Relaxed point defects in ZnPd (P4/mmm)

Each is one defect in a periodic cell, named by the atoms that it adds and removes. Nearby atoms may have rearranged, and its site needn't be the most stable one. Unless it was free, the lattice is the bulk crystal's, which may come from another functional.

One Pd vacancy (Pd24Zn25), relaxed in r2SCAN:
49
Lattice="0 -8.6538 3.3461 -5.7692 2.8846 6.6923 -8.6538 2.8846 -3.3461" pbc="T T T"
Pd -7.209 1.432 -1.672
Zn -8.622 2.929 -0.056
Zn -8.616 -5.742 0.048
Zn -8.653 0.002 0
Zn -5.77 -0.002 0
Zn -2.888 -0.004 0.004
Zn -8.613 -2.924 0.052
Zn -5.801 -2.929 0.056
Pd -7.226 1.48 1.644
Pd -4.332 -7.204 1.679
Pd -10.099 -4.327 1.666
Pd -4.324 -4.327 1.68
Pd -1.419 -4.331 1.685
Pd -4.338 -1.453 1.673
Pd -10.091 -1.45 1.667
Pd -7.214 -1.432 1.672
Pd -1.431 -1.432 1.673
Pd -10.101 1.449 1.662
Pd -4.35 1.446 1.661
Zn -2.885 -5.769 3.346
Zn -5.81 -5.729 3.294
Zn -11.542 -2.883 3.334
Zn -8.633 -2.907 3.304
Zn -5.807 -2.912 3.298
Zn -2.881 -2.881 3.342
Zn -11.537 -0.004 3.335
Zn -8.66 0.008 3.341
Zn -5.773 0.017 3.343
Zn -2.898 0.008 3.34
Zn -11.532 2.876 3.351
Zn -8.656 2.888 3.357
Pd -10.084 -4.327 4.997
Pd -7.217 -4.313 5.02
Pd -4.345 -4.325 4.999
Pd -12.976 -1.456 5.019
Pd -7.219 -1.452 4.991
Pd -10.108 -1.443 5.041
Pd -4.332 -1.437 5.011
Pd -12.966 1.404 5.048
Pd -10.091 1.436 5.03
Pd -7.206 1.437 5.027
Pd -4.319 1.452 5.047
Zn -5.771 -5.772 6.694
Zn -11.559 -2.862 6.735
Zn -8.65 -2.886 6.704
Zn -5.767 -2.881 6.691
Zn -8.64 -0.008 6.698
Zn -5.765 -0.017 6.696
Pd -7.194 -4.329 8.386
